Relaxed structures from a DFT study of CH2CHCH adsorbed on Co/Si-terminated CoSi2(110)

They can include metastable forms and reference structures, such as a clean host or a free molecule. Learned potentials proposed many of the starting structures, and made any amorphous part.

A slab (C3Co30H4Si60), relaxed in rev-vdW-DF2 with the first 54 atoms held:
97
Lattice="11.3475 0 0 -3.7825 10.6985 0 0 0 22.5" pbc="T T F"
Co 0 0 6
Si 6.935 0.446 6
Si 9.456 1.337 6
Co 5.043 1.783 6
Si 0.63 2.229 6
Si 3.152 3.12 6
Co -1.261 3.566 6
Si 5.674 4.012 6
Si 8.195 4.904 6
Co 3.783 5.349 6
Si -0.63 5.795 6
Si 1.891 6.687 6
Co -2.522 7.132 6
Si 4.413 7.578 6
Si 6.935 8.47 6
Co 2.522 8.915 6
Si -1.891 9.361 6
Si 0.63 10.253 6
Si 1.261 0.446 7.891
Co 8.195 0.892 7.891
Si 3.783 1.337 7.891
Si 6.304 2.229 7.891
Co 1.891 2.675 7.891
Si 8.826 3.12 7.891
Si 0 4.012 7.891
Co 6.935 4.458 7.891
Si 2.522 4.904 7.891
Si 5.043 5.795 7.891
Co 0.63 6.241 7.891
Si 7.565 6.687 7.891
Si -1.261 7.578 7.891
Co 5.674 8.024 7.891
Si 1.261 8.47 7.891
Si 3.782 9.361 7.891
Co -0.63 9.807 7.891
Si 6.304 10.253 7.891
Co 0 0 9.783
Si 6.935 0.446 9.783
Si 9.456 1.337 9.783
Co 5.043 1.783 9.783
Si 0.63 2.229 9.783
Si 3.152 3.12 9.783
Co -1.261 3.566 9.783
Si 5.674 4.012 9.783
Si 8.195 4.904 9.783
Co 3.783 5.349 9.783
Si -0.63 5.795 9.783
Si 1.891 6.687 9.783
Co -2.522 7.132 9.783
Si 4.413 7.578 9.783
Si 6.935 8.47 9.783
Co 2.522 8.915 9.783
Si -1.891 9.361 9.783
Si 0.63 10.253 9.783
Co 6.905 4.446 11.6
Co 0.646 6.259 11.591
Co 5.677 8.002 11.621
Co -0.622 9.783 11.641
Si 6.29 10.205 11.627
Si 1.288 0.43 11.656
Co 8.223 0.911 11.748
Si 3.771 1.321 11.673
Si 6.282 2.232 11.696
Co 1.852 2.687 11.738
Si 8.819 3.152 11.697
Si 2.521 4.934 11.692
Si 5.023 5.784 11.704
Si 7.574 6.678 11.68
Si -1.265 7.552 11.694
Si 1.289 8.471 11.707
Si 3.786 9.349 11.687
Si -0.054 4.055 11.765
Si 3.248 3.176 13.441
Co 7.541 10.653 13.435
Si 6.849 0.396 13.461
Si 4.48 7.618 13.541
Si -1.935 9.293 13.518
Si 0.608 10.23 13.535
Si 9.519 1.383 13.586
Co 5.016 1.766 13.556
Si 0.547 2.211 13.555
Si 5.678 4.025 13.584
Si 7.946 4.93 13.561
Co 3.778 5.388 13.568
Si -0.465 5.917 13.596
Si 1.846 6.66 13.571
Co 8.853 7.023 13.575
Si 6.974 8.412 13.552
Co 2.543 8.886 13.581
Co 9.939 3.854 13.655
C 9.275 2.491 15.072
C 0.482 2.733 15.418
H 8.289 2.675 15.51
C -0.954 3.179 15.594
H 1.17 3.564 15.633
H 0.749 1.883 16.073
H -1.137 3.902 16.399

A slab (C3Co30H4Si60), relaxed in rev-vdW-DF2 with the first 54 atoms held:
97
Lattice="11.3475 0 0 -3.7825 10.6985 0 0 0 22.5" pbc="T T F"
Co 0 0 6
Si 6.935 0.446 6
Si 9.456 1.337 6
Co 5.043 1.783 6
Si 0.63 2.229 6
Si 3.152 3.12 6
Co -1.261 3.566 6
Si 5.674 4.012 6
Si 8.195 4.904 6
Co 3.783 5.349 6
Si -0.63 5.795 6
Si 1.891 6.687 6
Co -2.522 7.132 6
Si 4.413 7.578 6
Si 6.935 8.47 6
Co 2.522 8.915 6
Si -1.891 9.361 6
Si 0.63 10.253 6
Si 1.261 0.446 7.891
Co 8.195 0.892 7.891
Si 3.783 1.337 7.891
Si 6.304 2.229 7.891
Co 1.891 2.675 7.891
Si 8.826 3.12 7.891
Si 0 4.012 7.891
Co 6.935 4.458 7.891
Si 2.522 4.904 7.891
Si 5.043 5.795 7.891
Co 0.63 6.241 7.891
Si 7.565 6.687 7.891
Si -1.261 7.578 7.891
Co 5.674 8.024 7.891
Si 1.261 8.47 7.891
Si 3.782 9.361 7.891
Co -0.63 9.807 7.891
Si 6.304 10.253 7.891
Co 0 0 9.783
Si 6.935 0.446 9.783
Si 9.456 1.337 9.783
Co 5.043 1.783 9.783
Si 0.63 2.229 9.783
Si 3.152 3.12 9.783
Co -1.261 3.566 9.783
Si 5.674 4.012 9.783
Si 8.195 4.904 9.783
Co 3.783 5.349 9.783
Si -0.63 5.795 9.783
Si 1.891 6.687 9.783
Co -2.522 7.132 9.783
Si 4.413 7.578 9.783
Si 6.935 8.47 9.783
Co 2.522 8.915 9.783
Si -1.891 9.361 9.783
Si 0.63 10.253 9.783
Si 1.303 0.42 11.631
Co 6.924 4.461 11.609
Co 0.621 6.209 11.618
Co 5.665 8.009 11.624
Co -0.601 9.787 11.637
Si 6.305 10.208 11.634
Co 8.225 0.924 11.739
Si 3.787 1.332 11.68
Si 6.289 2.25 11.693
Co 1.858 2.681 11.747
Si 8.836 3.181 11.719
Si -0.045 4.005 11.73
Si 2.532 4.929 11.699
Si 5.031 5.784 11.704
Si 7.574 6.694 11.69
Si -1.274 7.569 11.679
Si 1.287 8.436 11.703
Si 3.781 9.358 11.682
Si 6.852 0.387 13.471
Si 9.582 1.4 13.457
Si 3.258 3.175 13.452
Si 8.069 4.966 13.544
Si -0.6 5.908 13.522
Si 4.469 7.614 13.533
Si 6.94 8.489 13.53
Si -1.903 9.356 13.513
Si 0.63 10.246 13.527
Co -3.764 10.695 13.453
Co 5.05 1.788 13.557
Si 0.666 2.166 13.643
Si 5.725 4.053 13.599
Co 3.787 5.39 13.579
Si 1.811 6.641 13.588
Co 8.822 7.136 13.568
Co 2.536 8.871 13.571
Co 10.009 3.702 13.739
C 0.249 3.322 15.06
C 9.319 2.31 15.317
H 0.963 4.095 15.365
H 8.295 2.519 15.644
H 9.631 1.303 15.676
C -1.016 3.326 15.683
H -1.254 4.054 16.464

A slab (C3Co30H4Si60), relaxed in rev-vdW-DF2 with the first 54 atoms held:
97
Lattice="11.3475 0 0 -3.7825 10.6985 0 0 0 22.5" pbc="T T F"
Co 0 0 6
Si 6.935 0.446 6
Si 9.456 1.337 6
Co 5.043 1.783 6
Si 0.63 2.229 6
Si 3.152 3.12 6
Co -1.261 3.566 6
Si 5.674 4.012 6
Si 8.195 4.904 6
Co 3.783 5.349 6
Si -0.63 5.795 6
Si 1.891 6.687 6
Co -2.522 7.132 6
Si 4.413 7.578 6
Si 6.935 8.47 6
Co 2.522 8.915 6
Si -1.891 9.361 6
Si 0.63 10.253 6
Si 1.261 0.446 7.891
Co 8.195 0.892 7.891
Si 3.783 1.337 7.891
Si 6.304 2.229 7.891
Co 1.891 2.675 7.891
Si 8.826 3.12 7.891
Si 0 4.012 7.891
Co 6.935 4.458 7.891
Si 2.522 4.904 7.891
Si 5.043 5.795 7.891
Co 0.63 6.241 7.891
Si 7.565 6.687 7.891
Si -1.261 7.578 7.891
Co 5.674 8.024 7.891
Si 1.261 8.47 7.891
Si 3.782 9.361 7.891
Co -0.63 9.807 7.891
Si 6.304 10.253 7.891
Co 0 0 9.783
Si 6.935 0.446 9.783
Si 9.456 1.337 9.783
Co 5.043 1.783 9.783
Si 0.63 2.229 9.783
Si 3.152 3.12 9.783
Co -1.261 3.566 9.783
Si 5.674 4.012 9.783
Si 8.195 4.904 9.783
Co 3.783 5.349 9.783
Si -0.63 5.795 9.783
Si 1.891 6.687 9.783
Co -2.522 7.132 9.783
Si 4.413 7.578 9.783
Si 6.935 8.47 9.783
Co 2.522 8.915 9.783
Si -1.891 9.361 9.783
Si 0.63 10.253 9.783
Co 8.166 0.88 11.6
Co 1.907 2.694 11.591
Co 6.937 4.436 11.621
Co 0.638 6.216 11.64
Si 7.551 6.639 11.627
Si 3.781 1.368 11.692
Si 6.284 2.218 11.704
Si 8.834 3.112 11.68
Si -0.005 3.986 11.694
Si 2.55 4.906 11.707
Si 5.047 5.783 11.687
Si -1.234 7.562 11.657
Co 5.702 8.044 11.749
Si 1.249 8.453 11.672
Si 3.76 9.364 11.696
Co -0.671 9.819 11.738
Si 6.297 10.285 11.697
Si 1.206 0.49 11.764
Co 8.801 7.089 13.437
Si 0.724 10.309 13.441
Si 5.74 4.052 13.541
Si -0.675 5.726 13.518
Si 1.868 6.664 13.535
Si 4.326 7.529 13.461
Si 6.938 0.459 13.584
Si 9.202 1.365 13.562
Co 5.039 1.822 13.567
Si 0.797 2.353 13.597
Si 3.107 3.094 13.572
Co 10.114 3.454 13.575
Si 8.235 4.846 13.551
Co 3.803 5.321 13.581
Si 6.996 8.52 13.589
Co 2.492 8.899 13.556
Si -1.976 9.348 13.555
Co 11.196 0.293 13.653
C 6.752 9.632 15.072
C -2.041 9.878 15.416
H 5.766 9.815 15.511
H 2.428 0.013 15.626
C -3.478 10.322 15.593
H -1.772 9.03 16.075
H 0.121 0.348 16.396
